Relaxed surfaces of NbWO4 (P21)

Miller indices refer to the conventional cell with roughly a = 5.7 Å, b = 4.9 Å, c = 5.7 Å, beta = 120.7°. A slab's termination, or an adsorbate's site, needn't be the most stable one. Unless it was free, the lattice is the bulk crystal's, which may come from another functional.

A (011) slab (16 Nb, 64 O and 16 W atoms), relaxed in r2SCAN with the first 40 atoms held:
96
Lattice="5.7477 0 0 -0.1466 13.8263 0 0 0 28.2694" pbc="T T F"
W 2.231 4.306 12.326
W 5.032 11.219 12.326
Nb 3.747 0.761 12.404
W 0.569 0.96 12.436
O 3.502 2.776 12.384
O 0.682 2.92 12.425
O 0.702 5.693 12.417
O 3.472 5.896 12.414
Nb 0.8 7.674 12.404
W 3.37 7.873 12.436
O 0.555 9.689 12.384
O 3.483 9.833 12.425
O 3.502 12.606 12.417
O 0.525 12.809 12.414
Nb 4.801 4.338 12.524
Nb 1.854 11.251 12.524
O 2.118 0.86 13.823
O 4.919 7.773 13.823
O 5.046 0.901 13.966
O 2.099 7.814 13.966
O 2.129 4.327 14.303
O 4.93 11.24 14.303
O 4.899 4.324 14.506
O 1.952 11.237 14.506
W 2.231 0.848 15.782
O 0.555 6.23 15.84
W 5.032 7.761 15.782
O 3.356 13.144 15.84
O 0.702 2.234 15.874
O 3.472 2.437 15.871
Nb 0.8 4.216 15.861
W 3.37 4.414 15.893
O 3.483 6.374 15.881
O 3.502 9.147 15.874
O 0.525 9.35 15.871
Nb 3.6 11.129 15.861
W 0.422 11.328 15.893
O 0.536 13.287 15.881
Nb 4.801 0.879 15.981
Nb 1.854 7.792 15.981
O 5.075 4.418 7.547
O 2.128 11.332 7.547
O 2.117 4.253 7.696
O 4.917 11.166 7.696
O 3.658 2.114 8.717
O 0.711 9.027 8.717
Nb 3.671 4.116 8.785
Nb 0.724 11.03 8.785
W 0.675 4.395 8.939
O 3.536 6.191 8.879
O 0.71 6.368 8.889
W 3.475 11.308 8.939
O 0.589 13.104 8.879
O 3.511 13.281 8.889
W 5.25 0.811 8.997
O 0.696 2.433 8.96
W 2.303 7.724 8.997
O 3.497 9.346 8.96
Nb 2.011 0.826 9.129
Nb 4.811 7.739 9.129
O 2.13 4.308 10.353
O 4.974 4.333 10.358
O 2.027 11.246 10.358
O 4.931 11.222 10.353
O 5.098 0.883 10.848
O 2.151 7.797 10.848
O 2.072 0.859 11.033
O 4.872 7.772 11.033
O 4.945 4.329 17.278
O 1.997 11.242 17.278
O 2.073 4.366 17.445
O 4.873 11.279 17.445
O 2.121 0.844 17.89
O 4.921 7.757 17.89
O 4.894 0.827 18
O 1.947 7.741 18
W 5.034 4.239 19.137
W 2.086 11.152 19.137
O 0.514 2.71 19.333
Nb 1.807 4.26 19.328
O 3.314 9.623 19.333
Nb 4.607 11.173 19.328
Nb 0.674 0.63 19.385
O 3.51 2.893 19.412
O 0.473 5.848 19.415
Nb 3.474 7.543 19.385
O 0.563 9.806 19.412
O 3.273 12.761 19.415
W 3.414 0.907 19.466
W 0.467 7.82 19.466
O 3.532 5.543 19.579
O 0.585 12.456 19.579
O 4.89 0.71 20.6
O 1.943 7.623 20.6
O 2.034 1.103 20.728
O 4.834 8.017 20.728

A (001) slab (8 Nb, 32 O and 8 W atoms), relaxed in r2SCAN:
48
Lattice="4.8898 0 0 0 5.7477 0 0 0 34.1214" pbc="T T F"
O 2.527 0.607 7.171
O 3.279 3.464 7.597
W 2.514 1.96 8.464
Nb 2.587 5.001 8.625
O 1.281 0.659 9.369
O 1.372 3.44 9.383
O 3.751 2.102 9.886
O 3.954 4.909 9.961
Nb 0.092 0.845 10.957
W 0.022 3.377 10.976
O 1.086 4.92 11.907
O 1.189 2.151 12.014
O 3.545 0.562 12.279
O 3.527 3.488 12.399
W 2.446 5.027 13.316
Nb 2.571 1.87 13.499
O 1.529 3.502 14.357
O 1.37 0.528 14.489
O 3.828 4.933 14.738
O 3.975 1.958 14.874
Nb 0.118 3.607 15.763
W 0.006 0.424 15.923
O 1.06 1.974 16.825
O 1.137 4.905 16.957
O 3.582 3.357 17.174
O 3.505 0.54 17.306
W 2.451 2.09 18.208
Nb 2.563 4.654 18.368
O 1.531 0.556 19.258
O 1.384 3.329 19.394
O 3.816 1.985 19.642
O 3.974 4.76 19.773
Nb 0.127 0.644 20.632
W 0.001 3.235 20.815
O 1.081 4.774 21.734
O 1.099 1.952 21.853
O 3.633 0.363 22.115
O 3.529 3.343 22.223
Nb 2.537 1.669 23.173
W 2.467 4.885 23.155
O 1.309 0.412 24.247
O 1.512 3.352 24.172
O 3.819 4.822 24.745
O 3.73 1.853 24.759
Nb 0.142 3.259 25.506
W 0.07 0.553 25.667
O 0.833 4.796 26.535
O 0.078 1.907 26.959

A (010) slab (12 Nb, 48 O and 12 W atoms), relaxed in r2SCAN with the first 30 atoms held:
72
Lattice="5.7477 0 0 -0.1466 9.7737 0 0 0 29.1895" pbc="T T F"
O 3.502 2.546 12.02
O 0.555 7.433 12.02
O 5.076 0.114 12.28
O 2.129 5 12.28
O 2.099 0.255 12.425
O 4.899 5.142 12.425
W 0.569 1.3 13.341
W 3.37 6.187 13.341
Nb 3.747 1.137 13.46
Nb 0.8 6.024 13.46
O 2.118 2.21 14.392
O 4.919 7.097 14.392
O 5.046 2.34 14.465
O 2.099 7.227 14.465
O 3.472 4.773 14.725
O 0.525 9.66 14.725
O 0.702 4.632 14.87
O 3.502 9.519 14.87
W 2.231 3.587 15.786
W 5.032 8.474 15.786
Nb 4.801 3.75 15.905
Nb 1.854 8.637 15.905
O 0.682 2.677 16.837
O 3.483 7.564 16.837
O 3.502 2.546 16.91
O 0.555 7.433 16.91
O 5.076 0.114 17.17
O 2.129 5 17.17
O 2.099 0.255 17.315
O 4.899 5.142 17.315
O 5 1.232 7.15
O 2.053 6.119 7.15
O 2.082 0.461 7.602
O 4.883 5.348 7.602
W 0.581 1.243 8.471
W 3.381 6.13 8.471
Nb 3.663 1.114 8.601
Nb 0.716 6.001 8.601
O 2.137 2.337 9.346
O 4.938 7.224 9.346
O 5.004 2.424 9.42
O 2.057 7.311 9.42
O 3.476 4.852 9.861
O 0.529 9.739 9.861
O 0.722 4.656 9.962
O 3.522 9.543 9.962
W 2.274 3.615 10.914
W 5.075 8.502 10.914
Nb 4.806 3.732 11.005
Nb 1.859 8.619 11.005
O 0.697 2.646 11.91
O 3.498 7.533 11.91
W 0.551 1.271 18.244
W 3.352 6.158 18.244
Nb 3.791 1.201 18.289
Nb 0.844 6.088 18.289
O 2.071 2.264 19.306
O 4.872 7.151 19.306
O 5.074 2.426 19.356
O 2.127 7.313 19.356
O 3.694 0.029 19.915
O 3.457 4.822 19.879
O 0.747 4.916 19.915
O 0.51 9.709 19.879
W 2.062 3.58 20.615
W 4.863 8.467 20.616
Nb 5.131 3.695 20.791
Nb 2.184 8.582 20.791
O 3.517 2.889 21.627
O 0.57 7.776 21.627
O 0.857 3.589 22.083
O 3.657 8.476 22.083

A (100) slab (12 Nb, 48 O and 12 W atoms), relaxed in r2SCAN with the first 24 atoms held:
72
Lattice="4.8898 0 0 0 11.4135 0 0 0 28.5573" pbc="T T F"
O 1.471 2.103 12.35
O 0.993 4.908 12.312
O 1.471 7.809 12.35
O 0.993 10.615 12.312
W 2.387 3.787 13.12
W 2.387 9.494 13.12
Nb 0.06 0.961 13.153
Nb 0.06 6.668 13.153
O 3.51 5.335 13.671
O 3.51 11.042 13.671
O 3.77 2.524 13.762
O 3.77 8.231 13.762
O 1.325 3.412 14.795
O 1.325 9.119 14.795
O 1.065 0.602 14.886
O 1.065 6.308 14.886
W 4.832 2.149 15.437
Nb 2.505 4.975 15.405
W 4.832 7.856 15.437
Nb 2.505 10.682 15.405
O 3.438 1.028 16.245
O 3.916 3.834 16.208
O 3.438 6.735 16.245
O 3.916 9.541 16.208
O 1.165 2.005 7.45
O 1.327 4.908 7.493
O 1.165 7.712 7.45
O 1.327 10.615 7.493
W 2.264 0.809 8.269
Nb 0.148 3.68 8.275
W 2.264 6.515 8.269
Nb 0.148 9.386 8.275
O 3.533 2.305 8.662
O 3.533 8.012 8.662
O 3.757 5.227 8.774
O 3.757 10.934 8.774
O 1.333 0.445 9.916
O 1.333 6.152 9.916
O 1.072 3.337 9.977
O 1.072 9.044 9.977
Nb 2.548 2.036 10.498
W 4.812 4.897 10.518
Nb 2.548 7.742 10.498
W 4.812 10.603 10.518
O 3.914 0.857 11.282
O 3.432 3.759 11.327
O 3.914 6.564 11.283
O 3.432 9.466 11.327
O 0.987 2.177 17.23
O 0.987 7.884 17.23
O 1.469 5.08 17.275
O 1.469 10.786 17.275
W 2.367 1.04 18.04
W 2.367 6.747 18.039
Nb 0.103 3.901 18.059
Nb 0.103 9.608 18.059
O 3.517 2.599 18.58
O 3.778 5.491 18.641
O 3.517 8.306 18.58
O 3.778 11.198 18.641
O 1.312 0.709 19.783
O 1.312 6.416 19.783
O 1.088 3.632 19.895
O 1.088 9.339 19.895
Nb 2.593 2.257 20.282
W 4.709 5.128 20.288
Nb 2.593 7.964 20.282
W 4.709 10.835 20.288
O 3.772 1.029 21.064
O 3.609 3.932 21.107
O 3.772 6.735 21.064
O 3.609 9.638 21.107
